Relaxed surfaces of ScS (Fm-3m)

Miller indices refer to the conventional cell with roughly a = 5.1 Å. A slab's termination, or an adsorbate's site, needn't be the most stable one. Unless it was free, the lattice is the bulk crystal's, which may come from another functional.

A (100) slab (6 S and 6 Sc atoms), relaxed in PBEsol:
12
Lattice="3.6391 0 0 0 3.6391 0 0 0 27.7663" pbc="T T F"
S 1.82 1.82 7.285
Sc 0 0 7.643
Sc 1.82 1.82 9.989
S 0 0 10.061
Sc 0 0 12.555
S 1.82 1.82 12.609
S 0 0 15.157
Sc 1.82 1.82 15.212
S 1.82 1.82 17.705
Sc 0 0 17.778
Sc 1.82 1.82 20.123
S 0 0 20.481
